Relaxed structures: Sc4ZrNi2Bi

In Sc4ZrNi2Bi, one Bi atom in 4 was replaced by Ag, Sn or Pb. All runs used one cell of 32 atoms, in which the atoms and the lattice relaxed.

Sc4ZrNi2Bi (Fmmm), relaxed in r2SCAN:
{"group": "Fmmm", "cell": {"a": 9.84, "b": 9.845, "c": 13.527}, "sites": [["Bi", "8f", 0.25, 0.25, 0.25], ["Ni", "8g", 0.1358, 0, 0.5], ["Ni", "8h", 0, 0.1357, 0], ["Sc", "16m", 0, 0.1573, 0.3671], ["Sc", "16n", 0.1575, 0, 0.1329], ["Zr", "8e", 0.25, 0.25, 0]]}

Sc4ZrNi2Bi (Fmmm), relaxed in PBEsol:
{"group": "Fmmm", "cell": {"a": 9.767, "b": 9.774, "c": 13.35}, "sites": [["Bi", "8f", 0.25, 0.25, 0.25], ["Ni", "8g", 0.1339, 0, 0.5], ["Ni", "8h", 0, 0.1339, 0], ["Sc", "16m", 0, 0.1582, 0.3672], ["Sc", "16n", 0.1583, 0, 0.1328], ["Zr", "8e", 0.25, 0.25, 0]]}

Sc4ZrNi2Bi (Fmmm), relaxed in HSE06:
{"group": "Fmmm", "cell": {"a": 9.76, "b": 9.773, "c": 13.71}, "sites": [["Bi", "8f", 0.25, 0.25, 0.25], ["Ni", "8g", 0.1382, 0, 0.5], ["Ni", "8h", 0, 0.1379, 0], ["Sc", "16m", 0, 0.1562, 0.3648], ["Sc", "16n", 0.1564, 0, 0.1353], ["Zr", "8e", 0.25, 0.25, 0]]}

Ag substituting for Bi in Sc4ZrNi2Bi (Fmmm), 1 in 4, relaxed in r2SCAN:
{"group": "C222", "cell": {"a": 9.713, "b": 13.749, "c": 9.721}, "sites": [["Ag", "2b", 0, 0.5, 0], ["Bi", "2a", 0, 0, 0], ["Bi", "2c", 0, 0.5, 0.5], ["Bi", "2d", 0, 0, 0.5], ["Ni", "4k", 0.25, 0.25, 0.6126], ["Ni", "4k", 0.25, 0.25, 0.881], ["Ni", "8l", 0.1159, 0.2491, 0.249], ["Sc", "8l", 0.084, 0.3851, 0.757], ["Sc", "8l", 0.0934, 0.1171, 0.75], ["Sc", "8l", 0.2429, 0.385, 0.083], ["Sc", "8l", 0.2498, 0.3829, 0.405], ["Zr", "4g", 0, 0.251, 0], ["Zr", "4h", 0, 0.2508, 0.5]]}

Ag substituting for Bi in Sc4ZrNi2Bi (Fmmm), 1 in 4, relaxed in PBEsol:
{"group": "C222", "cell": {"a": 9.669, "b": 13.484, "c": 9.675}, "sites": [["Ag", "2b", 0, 0.5, 0], ["Bi", "2a", 0, 0, 0], ["Bi", "2c", 0, 0.5, 0.5], ["Bi", "2d", 0, 0, 0.5], ["Ni", "4k", 0.25, 0.25, 0.6138], ["Ni", "4k", 0.25, 0.25, 0.8797], ["Ni", "8l", 0.1171, 0.2492, 0.2481], ["Sc", "8l", 0.0843, 0.3852, 0.7575], ["Sc", "8l", 0.0929, 0.117, 0.7495], ["Sc", "8l", 0.2422, 0.3852, 0.0831], ["Sc", "8l", 0.2498, 0.1171, 0.4053], ["Zr", "4g", 0, 0.2495, 0], ["Zr", "4h", 0, 0.2516, 0.5]]}

Ag substituting for Bi in Sc4ZrNi2Bi (Fmmm), 1 in 4, relaxed in HSE06:
{"group": "C222", "cell": {"a": 9.622, "b": 14.043, "c": 9.63}, "sites": [["Ag", "2b", 0, 0.5, 0], ["Bi", "2a", 0, 0, 0], ["Bi", "2c", 0, 0.5, 0.5], ["Bi", "2d", 0, 0, 0.5], ["Ni", "4k", 0.25, 0.25, 0.6103], ["Ni", "4k", 0.25, 0.25, 0.8817], ["Ni", "8l", 0.1145, 0.2492, 0.2501], ["Sc", "8l", 0.082, 0.386, 0.7565], ["Sc", "8l", 0.0938, 0.1158, 0.7502], ["Sc", "8l", 0.2435, 0.3859, 0.0813], ["Sc", "8l", 0.2496, 0.3843, 0.4049], ["Zr", "4g", 0, 0.251, 0], ["Zr", "4h", 0, 0.2506, 0.5]]}

Sn substituting for Bi in Sc4ZrNi2Bi (Fmmm), 1 in 4, relaxed in r2SCAN:
{"group": "C222", "cell": {"a": 9.822, "b": 13.519, "c": 9.828}, "sites": [["Bi", "2a", 0, 0, 0], ["Bi", "2c", 0, 0.5, 0.5], ["Bi", "2d", 0, 0, 0.5], ["Ni", "4k", 0.25, 0.25, 0.6144], ["Ni", "4k", 0.25, 0.25, 0.8847], ["Ni", "8l", 0.1148, 0.25, 0.2499], ["Sc", "8l", 0.0913, 0.3849, 0.7527], ["Sc", "8l", 0.0915, 0.1177, 0.7501], ["Sc", "8l", 0.2482, 0.3844, 0.0905], ["Sc", "8l", 0.2493, 0.1173, 0.4074], ["Sn", "2b", 0, 0.5, 0], ["Zr", "4g", 0, 0.253, 0], ["Zr", "4h", 0, 0.2512, 0.5]]}

Sn substituting for Bi in Sc4ZrNi2Bi (Fmmm), 1 in 4, relaxed in PBEsol:
{"group": "C222", "cell": {"a": 9.752, "b": 13.311, "c": 9.777}, "sites": [["Bi", "2a", 0, 0, 0], ["Bi", "2c", 0, 0.5, 0.5], ["Bi", "2d", 0, 0, 0.5], ["Ni", "4k", 0.25, 0.25, 0.6163], ["Ni", "4k", 0.25, 0.25, 0.883], ["Ni", "8l", 0.1162, 0.25, 0.2497], ["Sc", "8l", 0.0906, 0.3848, 0.7527], ["Sc", "8l", 0.0907, 0.1177, 0.7501], ["Sc", "8l", 0.248, 0.3842, 0.0901], ["Sc", "8l", 0.2494, 0.1174, 0.4078], ["Sn", "2b", 0, 0.5, 0], ["Zr", "4g", 0, 0.2527, 0], ["Zr", "4h", 0, 0.2513, 0.5]]}

Sn substituting for Bi in Sc4ZrNi2Bi (Fmmm), 1 in 4, relaxed in HSE06:
{"group": "C222", "cell": {"a": 9.735, "b": 13.737, "c": 9.74}, "sites": [["Bi", "2a", 0, 0, 0], ["Bi", "2c", 0, 0.5, 0.5], ["Bi", "2d", 0, 0, 0.5], ["Ni", "4k", 0.25, 0.25, 0.6125], ["Ni", "4k", 0.25, 0.25, 0.8871], ["Ni", "8l", 0.1124, 0.25, 0.2502], ["Sc", "8l", 0.0923, 0.1153, 0.75], ["Sc", "8l", 0.0924, 0.3875, 0.753], ["Sc", "8l", 0.2478, 0.3869, 0.092], ["Sc", "8l", 0.2491, 0.1149, 0.407], ["Sn", "2b", 0, 0.5, 0], ["Zr", "4g", 0, 0.2527, 0], ["Zr", "4h", 0, 0.2513, 0.5]]}

Pb substituting for Bi in Sc4ZrNi2Bi (Fmmm), 1 in 4, relaxed in r2SCAN:
{"group": "C222", "cell": {"a": 9.829, "b": 13.553, "c": 9.835}, "sites": [["Bi", "2a", 0, 0, 0], ["Bi", "2c", 0, 0.5, 0.5], ["Bi", "2d", 0, 0, 0.5], ["Ni", "4k", 0.25, 0.25, 0.6141], ["Ni", "4k", 0.25, 0.25, 0.8846], ["Ni", "8l", 0.1146, 0.2499, 0.2502], ["Pb", "2b", 0, 0.5, 0], ["Sc", "8l", 0.0912, 0.1177, 0.75], ["Sc", "8l", 0.0919, 0.3837, 0.7516], ["Sc", "8l", 0.249, 0.3833, 0.0912], ["Sc", "8l", 0.2494, 0.1174, 0.4078], ["Zr", "4g", 0, 0.2516, 0], ["Zr", "4h", 0, 0.251, 0.5]]}

Pb substituting for Bi in Sc4ZrNi2Bi (Fmmm), 1 in 4, relaxed in PBEsol:
{"group": "C222", "cell": {"a": 9.762, "b": 13.355, "c": 9.773}, "sites": [["Bi", "2a", 0, 0, 0], ["Bi", "2c", 0, 0.5, 0.5], ["Bi", "2d", 0, 0, 0.5], ["Ni", "4k", 0.25, 0.25, 0.6158], ["Ni", "4k", 0.25, 0.25, 0.883], ["Ni", "8l", 0.1162, 0.25, 0.2501], ["Pb", "2b", 0, 0.5, 0], ["Sc", "8l", 0.0906, 0.1177, 0.7499], ["Sc", "8l", 0.0912, 0.3835, 0.7514], ["Sc", "8l", 0.249, 0.383, 0.0907], ["Sc", "8l", 0.2495, 0.1175, 0.4085], ["Zr", "4g", 0, 0.2513, 0], ["Zr", "4h", 0, 0.2509, 0.5]]}

Pb substituting for Bi in Sc4ZrNi2Bi (Fmmm), 1 in 4, relaxed in HSE06:
{"group": "C222", "cell": {"a": 9.747, "b": 13.748, "c": 9.753}, "sites": [["Bi", "2a", 0, 0, 0], ["Bi", "2c", 0, 0.5, 0.5], ["Bi", "2d", 0, 0, 0.5], ["Ni", "4k", 0.25, 0.25, 0.6121], ["Ni", "4k", 0.25, 0.25, 0.887], ["Ni", "8l", 0.1122, 0.25, 0.2505], ["Pb", "2b", 0, 0.5, 0], ["Sc", "8l", 0.0919, 0.1153, 0.7499], ["Sc", "8l", 0.0933, 0.3865, 0.7519], ["Sc", "8l", 0.2488, 0.386, 0.0929], ["Sc", "8l", 0.2491, 0.1149, 0.4073], ["Zr", "4g", 0, 0.2516, 0], ["Zr", "4h", 0, 0.2513, 0.5]]}
